Relaxed structures from a DFT study of S on As's site at the As core of the 90° Shockley partial in GaAs (F-43m)

They can include metastable forms and reference structures, such as a clean host or a free molecule. Learned potentials proposed many of the starting structures, and made any amorphous part.

The defect in the dipole's cell (As287Ga288S, charge -1), relaxed in r2SCAN:
576
Lattice="19.6274 -19.6999 0.0151 21.968 19.6999 -0.0305 0 0 16.0337" pbc="T T T"
As 20.432 -16.83 0.028
Ga 22.721 -16.003 0.021
As 15.68 -13.536 0.026
As 22.62 -13.546 0.013
Ga 17.999 -12.713 0.023
As 10.982 -10.261 0.029
As 17.967 -10.251 0.013
Ga 13.314 -9.419 0.005
Ga 20.286 -9.436 0.007
As 20.319 -6.976 0.004
Ga 29.464 -6.245 0.002
Ga 8.596 -6.12 0.023
Ga 15.701 -6.139 0.002
As 8.504 -3.663 0.025
As 36.186 -3.729 0.049
Ga 3.81 -2.869 0.025
Ga 18.189 -2.865 -0.004
As 18.535 -0.421 -0.005
As 38.141 -0.426 0.023
Ga 1.112 0.411 0.041
As 35.446 2.823 0.028
As 21.144 2.873 -0.012
Ga 37.752 3.702 0.014
Ga 16.642 3.759 -0.006
As 30.612 6.082 0.021
As 16.71 6.196 -0.001
As 23.585 6.16 -0.009
Ga 32.947 6.946 0.013
Ga 19.003 7.002 -0.008
Ga 25.918 6.968 -0.004
As 19.019 9.449 0
As 25.949 9.43 -0.002
Ga 14.421 10.231 0.016
Ga 21.318 10.27 -0.007
Ga 28.277 10.251 0.011
As 21.276 12.723 -0.003
As 28.248 12.717 0
Ga 16.661 13.525 0.013
Ga 23.58 13.543 -0.006
As 23.473 15.997 -0.008
Ga 18.823 16.821 0.008
Ga 31.753 -3.004 0.109
S 31.628 -0.677 0.146
As 3.454 -0.418 0.09
Ga 7.912 0.396 0.064
Ga 35.78 0.352 0.144
Ga 30.597 3.589 0.059
As 14.387 12.673 0.053
Ga 13.888 0.622 0.268
Ga 11.646 0.611 1.304
Ga 12.177 -6.052 1.948
As 12.24 -3.569 1.855
As 28.793 -0.491 1.946
Ga 24.335 0.419 1.918
As 10.973 2.934 1.895
Ga 8.706 7.015 1.942
As 16.984 -16.822 2.039
Ga 19.283 -15.991 2.033
As 19.171 -13.536 2.023
As 26.048 -13.507 1.989
Ga 14.476 -12.745 2.032
Ga 21.475 -12.718 2.015
As 14.468 -10.262 2.017
As 21.436 -10.262 2.009
As 28.308 -10.254 1.981
Ga 30.618 -9.494 1.992
Ga 9.819 -9.396 2.035
Ga 16.801 -9.432 2.02
Ga 23.736 -9.437 2.004
As 30.604 -7.067 1.991
As 16.838 -6.963 2.021
As 23.759 -6.985 2
As 9.828 -6.902 2.022
Ga 26.063 -6.18 1.991
Ga 19.175 -6.15 2.01
As 5.026 -3.674 2.037
As 19.303 -3.689 2.012
As 26.151 -3.726 1.985
Ga 21.641 -2.856 1.992
Ga 28.454 -2.94 1.988
Ga 14.683 -2.807 1.978
As 21.974 -0.408 1.976
Ga 17.499 0.416 2.024
Ga 39.284 0.419 2.004
As 4.241 2.869 2.01
As 17.717 2.874 1.997
As 24.642 2.868 1.975
Ga 34.21 3.563 2.038
Ga 20.02 3.704 1.995
Ga 27.021 3.654 1.981
Ga 6.494 3.752 1.965
Ga 13.214 3.825 1.965
As 27.095 6.127 1.991
As 34.11 6.067 2.013
As 13.271 6.244 1.994
As 20.127 6.16 1.996
Ga 29.448 6.922 2.032
Ga 15.572 7 2.002
Ga 22.437 6.989 1.996
As 15.575 9.438 2.013
As 22.471 9.447 1.999
As 29.468 9.415 2.014
Ga 17.865 10.26 2.003
Ga 24.787 10.269 2
As 17.822 12.706 2.007
As 24.76 12.73 2.001
Ga 20.11 13.535 2.002
Ga 27.079 13.565 2.007
As 20 15.984 2
Ga 22.281 16.816 1.995
As 21.973 19.273 2.002
Ga 32.866 -6.195 2.067
As 32.849 -3.745 2.139
Ga 7.345 -2.794 2.071
Ga 35.094 -2.798 2.055
As 15.21 -0.397 2.057
As 34.526 -0.434 2.08
Ga 4.653 0.42 2.078
As 31.765 2.713 2.073
As 7.036 -0.34 2.209
Ga 31.139 0.318 2.258
As 11.755 -0.36 3.633
Ga 11.191 -2.75 3.916
Ga 27.657 0.384 3.891
Ga 35.874 0.378 3.892
Ga 9.86 3.803 3.925
As 9.849 6.235 3.938
As 20.441 -16.826 4.037
Ga 22.732 -15.999 4.033
As 15.691 -13.534 4.03
As 22.62 -13.546 4.02
Ga 18.007 -12.712 4.025
Ga 24.911 -12.724 4.008
As 10.982 -10.269 4.033
As 17.975 -10.254 4.019
As 24.865 -10.277 4.005
Ga 27.16 -9.477 3.99
Ga 13.304 -9.39 4.012
Ga 20.291 -9.438 4.013
As 20.324 -6.98 4.009
As 27.156 -7.045 3.994
As 13.322 -6.9 3.988
Ga 29.464 -6.328 3.994
Ga 22.636 -6.152 4.002
Ga 15.678 -6.108 4.022
Ga 8.673 -6.005 4.033
As 29.466 -3.917 3.974
As 22.754 -3.697 3.995
As 36.227 -3.736 4.019
As 15.775 -3.641 4.029
As 8.7 -3.496 4.038
Ga 3.784 -2.881 4.03
Ga 25.069 -2.878 3.986
Ga 18.157 -2.845 4.012
As 3.451 -0.424 4.032
As 25.35 -0.427 3.962
As 38.212 -0.421 4.018
Ga 1.132 0.418 4.019
Ga 14.054 0.399 4.044
Ga 20.868 0.424 4.01
As 28.16 2.809 4.005
As 35.461 2.835 4.035
As 14.287 2.873 3.952
As 21.155 2.876 3.994
As 7.577 2.997 3.994
Ga 16.58 3.692 3.994
Ga 23.49 3.702 3.983
Ga 37.763 3.708 4.008
As 30.613 6.048 4.05
As 16.68 6.148 4.002
As 23.597 6.164 3.992
Ga 32.947 6.934 4.016
Ga 12.139 7.025 3.996
Ga 18.979 6.972 3.999
Ga 25.931 6.982 3.991
As 19.006 9.425 4.001
As 12.129 9.452 3.998
As 25.971 9.453 3.998
Ga 14.428 10.24 4.012
Ga 21.306 10.256 4.003
Ga 28.305 10.292 4.007
As 14.403 12.677 4.029
As 21.268 12.71 4.005
As 28.307 12.778 4.004
Ga 16.679 13.521 4.012
Ga 23.57 13.532 4.004
As 23.455 15.986 4.002
Ga 18.857 16.823 4.009
As 18.519 -0.402 4.068
Ga 30.602 3.539 4.084
Ga 31.68 -3.029 4.179
Ga 8.072 0.607 4.296
As 31.221 -0.633 4.674
Ga 10.311 0.6 5.331
As 28.908 -0.617 5.729
As 10.944 2.924 5.906
As 16.976 -16.821 6.049
Ga 19.28 -15.994 6.044
As 19.169 -13.537 6.034
As 26.046 -13.505 6.026
Ga 14.513 -12.702 6.03
Ga 21.474 -12.721 6.027
As 21.434 -10.264 6.02
As 28.31 -10.258 5.994
As 14.486 -10.234 6.014
Ga 30.611 -9.476 6.019
Ga 9.819 -9.398 6.034
Ga 16.816 -9.422 6.02
Ga 23.735 -9.44 6.007
As 16.851 -6.962 6.012
As 23.757 -6.99 6.006
As 30.607 -7.047 6.02
As 9.827 -6.905 6.034
Ga 26.063 -6.197 5.999
Ga 12.173 -6.053 6.012
Ga 19.184 -6.15 6.011
As 5 -3.704 6.027
As 19.311 -3.694 6.004
As 26.139 -3.75 5.993
As 12.227 -3.565 6.008
Ga 28.443 -3.013 5.955
Ga 21.645 -2.862 5.999
Ga 35.099 -2.916 6.02
Ga 7.305 -2.814 6.022
As 34.874 -0.452 5.951
As 21.978 -0.414 6.005
Ga 24.295 0.438 5.976
Ga 39.326 0.428 6.007
As 4.236 2.874 6.026
As 17.695 2.872 6.004
As 24.625 2.882 5.993
Ga 13.234 3.718 5.966
Ga 20.013 3.694 5.995
Ga 26.987 3.693 5.978
Ga 34.265 3.683 6.039
Ga 6.5 3.753 6.024
As 34.162 6.148 6.022
As 13.258 6.167 5.983
As 20.122 6.154 6.002
As 27.082 6.154 6.001
Ga 29.434 6.946 6.025
Ga 8.71 7.003 5.96
Ga 15.552 6.978 6.002
Ga 22.435 6.978 5.997
As 15.566 9.423 6.013
As 22.467 9.436 6.005
As 29.462 9.431 6.014
Ga 17.863 10.239 6.005
Ga 24.784 10.254 6.004
As 17.83 12.684 6.004
As 24.75 12.713 6.006
Ga 20.114 13.531 6.012
Ga 27.067 13.541 6.003
As 20.013 15.983 6.012
Ga 22.294 16.822 6.014
As 22.029 19.285 6.019
Ga 32.902 -6.268 6.066
As 32.88 -3.838 6.12
Ga 14.637 -2.778 6.055
As 6.753 -0.404 6.102
Ga 4.473 0.41 6.072
Ga 17.322 0.426 6.065
As 31.934 2.804 6.122
As 14.93 -0.328 6.195
Ga 32.621 0.423 6.386
As 10.2 -0.388 7.641
Ga 27.888 0.414 7.84
Ga 10.813 -2.776 7.917
As 25.494 -0.419 7.912
Ga 35.939 0.379 7.949
Ga 9.874 3.77 7.926
Ga 22.727 -15.998 8.042
As 15.683 -13.531 8.041
As 22.627 -13.539 8.031
Ga 18.004 -12.71 8.038
Ga 24.908 -12.68 8.018
As 10.982 -10.255 8.044
As 17.97 -10.249 8.03
As 24.878 -10.236 8.013
Ga 13.314 -9.416 8.021
Ga 20.289 -9.433 8.024
Ga 27.182 -9.437 7.998
As 20.321 -6.974 8.02
As 27.201 -6.99 8.004
As 13.353 -6.943 7.995
Ga 22.638 -6.151 8.011
Ga 29.506 -6.201 8.017
Ga 8.595 -6.119 8.04
Ga 15.7 -6.138 8.019
As 36.228 -3.784 8.015
As 8.503 -3.662 8.042
As 15.828 -3.681 8.011
As 22.761 -3.69 8.004
As 29.565 -3.746 8.001
Ga 3.813 -2.872 8.049
Ga 18.185 -2.864 8.012
Ga 25.082 -2.861 7.986
As 18.53 -0.419 8.011
As 38.244 -0.434 8.016
Ga 20.85 0.427 7.99
As 35.455 2.823 8.042
As 7.632 2.876 8.005
As 21.142 2.877 8.004
As 28.191 2.852 7.958
As 14.361 3.004 8.003
Ga 23.476 3.708 7.996
Ga 37.764 3.709 8.029
Ga 16.641 3.763 8.008
As 30.608 6.097 8.032
As 9.842 6.204 7.958
As 16.707 6.2 8.01
As 23.584 6.163 8.007
Ga 12.139 6.982 7.985
Ga 19.002 7.002 8.008
Ga 25.917 6.971 8.009
Ga 32.946 6.954 8.021
As 12.133 9.412 7.992
As 19.018 9.448 8.015
As 25.948 9.433 8.014
Ga 14.429 10.213 8.026
Ga 28.277 10.248 8.022
Ga 21.318 10.266 8.012
As 21.278 12.719 8.017
As 28.248 12.715 8.014
Ga 16.686 13.477 8.01
Ga 23.582 13.54 8.015
As 23.476 15.994 8.018
Ga 18.852 16.801 8.017
As 20.439 -16.826 8.052
As 3.469 -0.419 8.123
Ga 1.136 0.416 8.084
Ga 7.91 0.395 8.083
Ga 30.601 3.61 8.064
As 14.403 12.648 8.06
Ga 31.878 -3.015 8.179
Ga 13.889 0.622 8.284
As 32.444 -0.63 8.678
Ga 11.646 0.61 9.321
As 34.699 -0.606 9.817
As 12.24 -3.568 9.872
As 28.757 -0.475 9.903
Ga 24.324 0.426 9.93
As 10.973 2.932 9.912
As 19.171 -13.535 10.041
As 26.047 -13.509 10.007
Ga 14.473 -12.747 10.044
Ga 21.476 -12.717 10.033
As 14.466 -10.263 10.033
As 21.437 -10.261 10.025
As 28.304 -10.261 9.998
Ga 30.613 -9.511 10.006
Ga 16.8 -9.433 10.036
Ga 23.739 -9.434 10.02
As 30.602 -7.087 10.007
As 16.837 -6.964 10.037
As 23.764 -6.982 10.014
As 9.829 -6.9 10.039
Ga 19.173 -6.151 10.025
Ga 26.069 -6.175 10.003
Ga 12.177 -6.051 9.965
As 19.301 -3.689 10.026
As 26.159 -3.718 9.992
Ga 35.105 -3.023 10.033
Ga 21.638 -2.855 10.005
Ga 28.464 -2.935 9.994
Ga 14.683 -2.806 9.995
As 21.967 -0.407 9.989
Ga 17.5 0.419 10.042
Ga 39.27 0.426 10.04
As 4.242 2.868 10.031
As 17.716 2.878 10.013
As 24.639 2.872 9.99
Ga 34.161 3.565 10.033
Ga 20.02 3.707 10.013
Ga 27.016 3.663 9.994
Ga 6.495 3.75 9.984
Ga 13.215 3.822 9.982
As 27.092 6.133 10.007
As 34.103 6.069 10.021
As 13.272 6.241 10.011
As 20.126 6.163 10.015
Ga 29.443 6.933 10.046
Ga 8.704 7.008 9.959
Ga 15.574 6.994 10.019
Ga 22.437 6.988 10.014
As 15.577 9.43 10.032
As 22.47 9.446 10.019
As 29.466 9.422 10.029
Ga 17.867 10.252 10.024
Ga 24.787 10.267 10.019
As 17.823 12.698 10.031
As 24.76 12.728 10.022
Ga 20.111 13.527 10.024
Ga 27.08 13.561 10.025
As 20 15.979 10.025
Ga 22.281 16.814 10.02
As 21.961 19.272 10.036
As 16.985 -16.819 10.057
Ga 19.288 -15.988 10.054
Ga 9.819 -9.393 10.051
Ga 32.888 -6.309 10.106
As 5.027 -3.677 10.059
Ga 7.346 -2.796 10.091
As 15.212 -0.396 10.075
Ga 4.657 0.419 10.108
As 31.707 2.767 10.12
As 32.857 -3.885 10.199
As 7.039 -0.342 10.233
Ga 31.009 0.391 10.352
As 11.758 -0.36 11.651
Ga 11.193 -2.75 11.934
Ga 27.642 0.393 11.883
Ga 9.861 3.8 11.942
As 15.674 -13.548 12.046
As 22.617 -13.548 12.038
Ga 17.997 -12.723 12.042
Ga 24.908 -12.726 12.026
As 10.982 -10.267 12.049
As 17.968 -10.262 12.035
As 24.861 -10.28 12.021
Ga 27.155 -9.483 12.007
Ga 13.304 -9.39 12.029
Ga 20.286 -9.443 12.029
As 27.148 -7.051 12.008
As 20.321 -6.985 12.023
As 13.322 -6.9 12.004
Ga 29.457 -6.342 12.007
Ga 22.633 -6.155 12.015
Ga 15.678 -6.108 12.039
As 29.448 -3.93 11.982
As 22.75 -3.699 12.005
As 15.777 -3.641 12.046
Ga 25.063 -2.877 11.992
Ga 18.159 -2.845 12.029
As 25.34 -0.424 11.971
As 38.063 -0.43 11.983
Ga 20.873 0.424 12.03
Ga 35.676 0.404 11.999
As 28.15 2.817 12.021
As 14.287 2.874 11.97
As 21.156 2.875 12.012
As 35.412 2.852 12.035
As 7.578 2.995 12.012
Ga 16.581 3.692 12.013
Ga 23.491 3.701 12.002
Ga 37.751 3.692 12.02
As 16.68 6.148 12.022
As 9.848 6.231 11.955
As 23.598 6.163 12.011
Ga 32.943 6.937 12.033
Ga 12.137 7.018 12.013
Ga 18.979 6.974 12.02
Ga 25.932 6.98 12.013
As 12.127 9.443 12.015
As 19.004 9.428 12.028
As 25.972 9.451 12.018
Ga 14.434 10.205 12.046
Ga 21.305 10.256 12.024
Ga 28.304 10.291 12.027
As 21.264 12.71 12.03
As 28.309 12.777 12.022
Ga 16.676 13.499 12.044
Ga 23.568 13.531 12.024
As 23.452 15.985 12.026
Ga 18.837 16.818 12.024
As 20.441 -16.828 12.057
Ga 22.732 -16 12.051
Ga 8.674 -6.006 12.051
As 36.215 -3.752 12.072
As 8.702 -3.498 12.056
Ga 3.782 -2.882 12.051
As 3.438 -0.426 12.056
As 18.523 -0.401 12.086
Ga 1.113 0.414 12.051
Ga 14.056 0.399 12.062
Ga 30.574 3.593 12.125
As 30.6 6.084 12.079
As 14.41 12.633 12.083
Ga 31.662 -3.054 12.177
Ga 8.078 0.606 12.315
As 31.128 -0.653 12.609
Ga 10.315 0.6 13.349
As 28.859 -0.634 13.726
As 10.945 2.924 13.924
As 26.044 -13.508 14.043
Ga 21.465 -12.728 14.043
As 21.426 -10.271 14.036
As 28.304 -10.264 14.011
As 14.482 -10.24 14.031
Ga 30.606 -9.484 14.033
Ga 16.813 -9.427 14.037
Ga 23.727 -9.448 14.023
As 30.59 -7.058 14.037
As 16.851 -6.966 14.028
As 23.744 -6.998 14.021
Ga 19.183 -6.152 14.027
Ga 26.048 -6.206 14.012
Ga 12.174 -6.053 14.029
As 26.111 -3.759 14.002
As 5.002 -3.705 14.043
As 19.312 -3.696 14.02
As 12.229 -3.565 14.026
Ga 28.412 -3.038 13.966
Ga 21.648 -2.864 14.016
Ga 7.307 -2.815 14.039
As 21.987 -0.417 14.025
Ga 24.309 0.432 14.004
Ga 39.2 0.411 14.024
As 4.237 2.873 14.042
As 17.696 2.871 14.023
As 24.624 2.878 14.014
Ga 13.235 3.718 13.984
Ga 20.015 3.692 14.014
Ga 26.986 3.684 14.007
Ga 6.5 3.752 14.041
As 27.083 6.148 14.024
As 34.152 6.14 14.038
As 13.258 6.168 14.002
As 20.123 6.152 14.021
Ga 8.708 6.999 13.975
Ga 15.554 6.972 14.028
Ga 22.436 6.976 14.016
As 15.569 9.415 14.049
As 22.468 9.435 14.023
As 29.461 9.438 14.04
Ga 17.859 10.248 14.033
Ga 24.785 10.253 14.022
As 17.818 12.698 14.048
As 24.751 12.712 14.023
Ga 20.104 13.54 14.032
Ga 27.067 13.54 14.02
As 19.991 15.996 14.036
Ga 22.276 16.827 14.029
As 21.947 19.284 14.021
As 16.956 -16.827 14.062
Ga 19.268 -16.003 14.057
As 19.158 -13.546 14.05
Ga 14.506 -12.711 14.051
Ga 9.82 -9.4 14.054
As 9.829 -6.907 14.052
Ga 32.879 -6.269 14.092
As 32.84 -3.833 14.135
Ga 35.06 -2.918 14.07
Ga 14.64 -2.778 14.073
As 34.767 -0.461 14.076
As 6.755 -0.405 14.118
Ga 4.475 0.409 14.085
Ga 17.325 0.424 14.084
As 31.906 2.79 14.137
Ga 34.233 3.673 14.076
Ga 29.429 6.957 14.06
As 14.932 -0.328 14.213
Ga 32.487 0.38 14.314
As 10.202 -0.388 15.657
Ga 10.814 -2.776 15.934
As 25.514 -0.427 15.94
Ga 27.929 0.382 15.892
Ga 9.875 3.773 15.943
Ga 24.901 -12.689 16.034
As 24.866 -10.249 16.03
Ga 27.167 -9.456 16.014
As 27.167 -7.017 16.019
As 13.353 -6.945 16.012
Ga 22.636 -6.153 16.029
As 29.485 -3.812 16.012
As 15.83 -3.682 16.028
As 22.759 -3.693 16.024
Ga 25.08 -2.865 16.01
Ga 20.857 0.423 16.01
As 28.194 2.831 15.984
As 7.633 2.877 16.021
As 14.362 3.004 16.021
Ga 23.477 3.704 16.018
As 9.842 6.207 15.975
Ga 12.139 6.987 16.003
As 12.131 9.418 16.01
